Relaxed structures from a DFT study of atomic O adsorbed on Mo(110) precovered with 1.1 PhEt per nm²

They can include metastable forms and reference structures, such as a clean host or a free molecule. Learned potentials proposed many of the starting structures, and made any amorphous part.

A slab (C16H20Mo100O), relaxed in rev-vdW-DF2 with the first 50 atoms held:
137
Lattice="13.6343 0 0 -4.5448 12.8545 0 0 0 25" pbc="T T F"
Mo 0 0 6
Mo 2.727 0 6
Mo 5.454 0 6
Mo 8.181 0 6
Mo 10.907 0 6
Mo -0.909 2.571 6
Mo 1.818 2.571 6
Mo 4.545 2.571 6
Mo 7.272 2.571 6
Mo 9.998 2.571 6
Mo -1.818 5.142 6
Mo 0.909 5.142 6
Mo 3.636 5.142 6
Mo 6.363 5.142 6
Mo 9.089 5.142 6
Mo -2.727 7.713 6
Mo 0 7.713 6
Mo 2.727 7.713 6
Mo 5.454 7.713 6
Mo 8.181 7.713 6
Mo -3.636 10.284 6
Mo -0.909 10.284 6
Mo 1.818 10.284 6
Mo 4.545 10.284 6
Mo 7.272 10.284 6
Mo 0.909 1.286 8.226
Mo 3.636 1.286 8.226
Mo 6.363 1.286 8.226
Mo 9.089 1.286 8.226
Mo 11.816 1.286 8.226
Mo 0 3.856 8.226
Mo 2.727 3.856 8.226
Mo 5.454 3.856 8.226
Mo 8.181 3.856 8.226
Mo 10.907 3.856 8.226
Mo -0.909 6.427 8.226
Mo 1.818 6.427 8.226
Mo 4.545 6.427 8.226
Mo 7.272 6.427 8.226
Mo 9.999 6.427 8.226
Mo -1.818 8.998 8.226
Mo 0.909 8.998 8.226
Mo 3.636 8.998 8.226
Mo 6.363 8.998 8.226
Mo 9.089 8.998 8.226
Mo -2.727 11.569 8.226
Mo 0 11.569 8.226
Mo 2.727 11.569 8.226
Mo 5.454 11.569 8.226
Mo 8.181 11.569 8.226
Mo -0.9 2.573 10.437
Mo 0.935 5.142 10.441
Mo 9.076 5.149 10.435
Mo -0.903 10.288 10.449
Mo 1.821 10.282 10.435
Mo 2.704 0.017 10.453
Mo 8.188 0.011 10.45
Mo 13.616 0.005 10.457
Mo 1.813 2.582 10.455
Mo 4.548 2.563 10.451
Mo 7.266 2.568 10.457
Mo 10.007 2.567 10.471
Mo -1.811 5.137 10.479
Mo 3.645 5.129 10.463
Mo 6.364 5.142 10.451
Mo -2.725 7.715 10.476
Mo -0.007 7.705 10.46
Mo 2.712 7.71 10.457
Mo 5.438 7.722 10.467
Mo 8.184 7.705 10.461
Mo -3.625 10.287 10.457
Mo 4.542 10.302 10.458
Mo 7.282 10.282 10.455
Mo 0.918 12.843 10.461
Mo 6.359 12.839 10.452
Mo 3.667 1.281 12.582
Mo 6.354 1.294 12.6
Mo 9.064 1.298 12.574
Mo 2.759 3.837 12.588
Mo 5.477 3.861 12.61
Mo 8.18 3.89 12.596
Mo 10.831 3.882 12.587
Mo -0.844 6.397 12.591
Mo 1.842 6.41 12.58
Mo 4.576 6.401 12.582
Mo 7.303 6.425 12.612
Mo 6.369 8.983 12.597
Mo 8.989 9.059 12.6
Mo -2.708 11.523 12.59
Mo -0.068 11.579 12.591
Mo 5.467 11.559 12.571
Mo 8.2 11.571 12.609
Mo 0.942 1.268 12.741
Mo 11.828 1.292 12.68
Mo 0.013 3.838 12.68
Mo 9.994 6.444 12.677
Mo -1.861 8.989 12.653
Mo 0.933 9.008 12.657
Mo 3.674 8.979 12.743
Mo 2.715 11.556 12.677
O -2.183 7.336 13.83
C 11.999 2.995 14.564
C 1.095 10.721 14.571
C 13.026 0.768 14.813
H 11.105 3.615 14.823
C 0.949 9.291 14.85
C 3.539 10.565 14.847
H 0.193 11.326 14.834
C 0.714 1.375 14.926
C 11.819 1.562 14.85
C 0.812 2.82 14.904
C -0.354 3.647 14.863
C 2.141 8.501 14.869
C 3.451 9.117 14.933
C 2.369 11.409 14.853
H 2.067 7.456 15.195
H 4.479 11.011 15.2
H 8.398 12.581 15.158
H 6.103 0.489 15.322
H 9.714 1.591 15.266
H 1.75 3.261 15.257
H -0.342 4.628 15.341
H 0.027 8.904 15.29
H 1.513 0.804 15.402
H 4.269 8.566 15.403
H 10.502 0.021 15.535
H 7.848 0.347 15.575
C 10.631 1.11 15.668
C 2.349 12.664 15.699
C 10.77 1.449 17.158
C 2.104 12.364 17.185
H 10.87 2.534 17.307
H 1.142 11.85 17.331
H 11.659 0.964 17.588
H 2.897 11.716 17.59
H 9.887 1.108 17.721
H 6.63 0.439 17.774

A slab (C16H20Mo100O), relaxed in rev-vdW-DF2 with the first 50 atoms held:
137
Lattice="13.6343 0 0 -4.5448 12.8545 0 0 0 25" pbc="T T F"
Mo 0 0 6
Mo 2.727 0 6
Mo 5.454 0 6
Mo 8.181 0 6
Mo 10.907 0 6
Mo -0.909 2.571 6
Mo 1.818 2.571 6
Mo 4.545 2.571 6
Mo 7.272 2.571 6
Mo 9.998 2.571 6
Mo -1.818 5.142 6
Mo 0.909 5.142 6
Mo 3.636 5.142 6
Mo 6.363 5.142 6
Mo 9.089 5.142 6
Mo -2.727 7.713 6
Mo 0 7.713 6
Mo 2.727 7.713 6
Mo 5.454 7.713 6
Mo 8.181 7.713 6
Mo -3.636 10.284 6
Mo -0.909 10.284 6
Mo 1.818 10.284 6
Mo 4.545 10.284 6
Mo 7.272 10.284 6
Mo 0.909 1.286 8.226
Mo 3.636 1.286 8.226
Mo 6.363 1.286 8.226
Mo 9.089 1.286 8.226
Mo 11.816 1.286 8.226
Mo 0 3.856 8.226
Mo 2.727 3.856 8.226
Mo 5.454 3.856 8.226
Mo 8.181 3.856 8.226
Mo 10.907 3.856 8.226
Mo -0.909 6.427 8.226
Mo 1.818 6.427 8.226
Mo 4.545 6.427 8.226
Mo 7.272 6.427 8.226
Mo 9.999 6.427 8.226
Mo -1.818 8.998 8.226
Mo 0.909 8.998 8.226
Mo 3.636 8.998 8.226
Mo 6.363 8.998 8.226
Mo 9.089 8.998 8.226
Mo -2.727 11.569 8.226
Mo 0 11.569 8.226
Mo 2.727 11.569 8.226
Mo 5.454 11.569 8.226
Mo 8.181 11.569 8.226
Mo 2.711 0.011 10.441
Mo -0.909 2.57 10.439
Mo 4.548 2.562 10.444
Mo 7.259 2.574 10.449
Mo 0.926 5.137 10.443
Mo 6.369 5.142 10.447
Mo 9.087 5.141 10.446
Mo 1.818 10.281 10.434
Mo 8.184 0.012 10.453
Mo 13.622 0.01 10.463
Mo 1.809 2.58 10.463
Mo 10.004 2.558 10.466
Mo -1.809 5.139 10.481
Mo 3.646 5.13 10.457
Mo -2.729 7.72 10.47
Mo -0.008 7.712 10.463
Mo 2.709 7.708 10.456
Mo 5.439 7.721 10.464
Mo 8.184 7.702 10.458
Mo -3.624 10.286 10.452
Mo -0.908 10.29 10.457
Mo 4.54 10.304 10.457
Mo 7.279 10.284 10.454
Mo 0.912 12.846 10.465
Mo 6.36 12.847 10.456
Mo 9.034 1.295 12.549
Mo 0.929 1.287 12.646
Mo 3.646 1.285 12.588
Mo 6.342 1.303 12.598
Mo 2.79 3.855 12.565
Mo 5.473 3.861 12.614
Mo 8.17 3.891 12.586
Mo 10.865 3.857 12.633
Mo -0.839 6.429 12.572
Mo 1.853 6.416 12.575
Mo 4.586 6.407 12.576
Mo 7.295 6.427 12.618
Mo 6.367 8.974 12.592
Mo 8.992 9.055 12.603
Mo -2.734 11.536 12.598
Mo 8.182 11.537 12.578
Mo -0.075 11.589 12.595
Mo 5.457 11.552 12.583
Mo 11.807 1.263 12.717
Mo 0.006 3.868 12.717
Mo 9.982 6.458 12.662
Mo -1.871 8.995 12.653
Mo 0.941 9.018 12.66
Mo 3.674 8.979 12.742
Mo 2.713 11.56 12.67
O -2.18 7.325 13.824
C 1.13 10.759 14.573
C 12.1 3.9 14.73
C -0.309 1.3 14.778
C 0.511 2.509 14.765
C 11.279 2.69 14.767
C 3.579 10.594 14.817
H 0.233 11.368 14.841
C 2.41 11.442 14.843
C 11.897 1.401 14.935
C -0.094 3.818 14.922
C 2.171 8.537 14.883
C 3.484 9.145 14.931
C 0.981 9.329 14.855
H 0.156 0.376 15.134
H 1.538 2.417 15.135
H 10.248 2.789 15.121
H 11.637 4.829 15.083
H 2.096 7.496 15.219
H 4.524 11.04 15.16
H 6.194 0.552 15.293
H 0.06 8.949 15.304
H 11.354 0.603 15.44
H 4.302 8.598 15.404
H 1.668 4.865 15.549
H 0.191 5.847 15.548
H 7.934 0.355 15.564
C 2.414 12.702 15.682
C 0.591 4.846 15.796
C 2.138 12.419 17.165
C 0.397 4.561 17.291
H 1.154 11.945 17.298
H 0.811 3.577 17.56
H -0.671 4.563 17.556
H 2.898 11.743 17.584
H 6.692 0.496 17.75
H 0.902 5.322 17.904

A slab (C16H20Mo100O), relaxed in rev-vdW-DF2 with the first 50 atoms held:
137
Lattice="13.6343 0 0 -4.5448 12.8545 0 0 0 25" pbc="T T F"
Mo 0 0 6
Mo 2.727 0 6
Mo 5.454 0 6
Mo 8.181 0 6
Mo 10.907 0 6
Mo -0.909 2.571 6
Mo 1.818 2.571 6
Mo 4.545 2.571 6
Mo 7.272 2.571 6
Mo 9.998 2.571 6
Mo -1.818 5.142 6
Mo 0.909 5.142 6
Mo 3.636 5.142 6
Mo 6.363 5.142 6
Mo 9.089 5.142 6
Mo -2.727 7.713 6
Mo 0 7.713 6
Mo 2.727 7.713 6
Mo 5.454 7.713 6
Mo 8.181 7.713 6
Mo -3.636 10.284 6
Mo -0.909 10.284 6
Mo 1.818 10.284 6
Mo 4.545 10.284 6
Mo 7.272 10.284 6
Mo 0.909 1.286 8.226
Mo 3.636 1.286 8.226
Mo 6.363 1.286 8.226
Mo 9.089 1.286 8.226
Mo 11.816 1.286 8.226
Mo 0 3.856 8.226
Mo 2.727 3.856 8.226
Mo 5.454 3.856 8.226
Mo 8.181 3.856 8.226
Mo 10.907 3.856 8.226
Mo -0.909 6.427 8.226
Mo 1.818 6.427 8.226
Mo 4.545 6.427 8.226
Mo 7.272 6.427 8.226
Mo 9.999 6.427 8.226
Mo -1.818 8.998 8.226
Mo 0.909 8.998 8.226
Mo 3.636 8.998 8.226
Mo 6.363 8.998 8.226
Mo 9.089 8.998 8.226
Mo -2.727 11.569 8.226
Mo 0 11.569 8.226
Mo 2.727 11.569 8.226
Mo 5.454 11.569 8.226
Mo 8.181 11.569 8.226
Mo 2.721 0.002 10.441
Mo 10.903 0.002 10.448
Mo 4.555 2.579 10.446
Mo 10.007 2.572 10.446
Mo 0.911 5.131 10.434
Mo 6.36 5.128 10.442
Mo 8.187 7.711 10.439
Mo -3.637 10.285 10.435
Mo 4.551 10.283 10.432
Mo 5.443 0.004 10.466
Mo -0.889 2.56 10.458
Mo 1.839 2.568 10.459
Mo 7.284 2.564 10.467
Mo 3.622 5.141 10.479
Mo 9.074 5.14 10.457
Mo 11.802 5.155 10.459
Mo -2.732 7.732 10.457
Mo 0.011 7.708 10.46
Mo 2.731 7.71 10.473
Mo 5.465 7.713 10.478
Mo -0.929 10.291 10.465
Mo 1.825 10.275 10.454
Mo 7.284 10.283 10.479
Mo -4.539 12.836 10.463
Mo 3.636 12.848 10.453
Mo 6.384 1.28 12.596
Mo 9.102 1.269 12.606
Mo 11.784 1.299 12.589
Mo 5.474 3.836 12.569
Mo 8.218 3.833 12.589
Mo 10.928 3.832 12.584
Mo 0.009 3.885 12.579
Mo 2.702 3.878 12.593
Mo -0.887 6.412 12.566
Mo 4.621 6.355 12.58
Mo -1.795 8.97 12.582
Mo 0.859 9.035 12.632
Mo 6.287 9.036 12.609
Mo 0.051 11.535 12.6
Mo 2.737 11.581 12.579
Mo 5.44 11.555 12.601
Mo 8.144 11.594 12.58
Mo 0.878 1.314 12.737
Mo 3.638 1.28 12.686
Mo 1.837 6.437 12.68
Mo 7.303 6.428 12.689
Mo 10.037 6.403 12.745
Mo 3.64 8.976 12.666
Mo 9.1 8.973 12.663
Mo -2.738 11.598 12.668
O 2.216 8.078 13.842
C 7.47 8.15 14.569
C -1.11 12.412 14.574
C 2.436 1.794 14.828
H 6.582 8.781 14.829
C 8.757 8.803 14.846
H -0.229 11.776 14.837
C 3.633 0.988 14.862
C 1.107 1.205 14.928
C 8.484 5.927 14.856
C 9.807 6.525 14.934
C 7.283 6.722 14.871
C 9.919 7.969 14.883
C -2.404 11.776 14.857
C -3.556 12.618 14.9
H 2.528 2.836 15.168
H 8.4 4.885 15.197
H -2.769 8.399 15.23
H 9.128 12.195 15.245
H 5.741 0.949 15.296
H 5.163 6.736 15.254
H 8.771 9.779 15.335
H -2.429 10.794 15.335
H 0.308 1.787 15.393
H 10.616 5.952 15.393
H 4.961 2.519 15.56
H 5.961 5.18 15.558
C 4.82 1.431 15.688
C 6.082 6.272 15.673
C 4.66 1.088 17.176
C 6.199 6.64 17.159
H 4.552 0.003 17.321
H 6.286 7.729 17.29
H 3.766 1.576 17.595
H 7.089 6.172 17.607
H 5.314 6.3 17.716
H 5.535 1.423 17.751
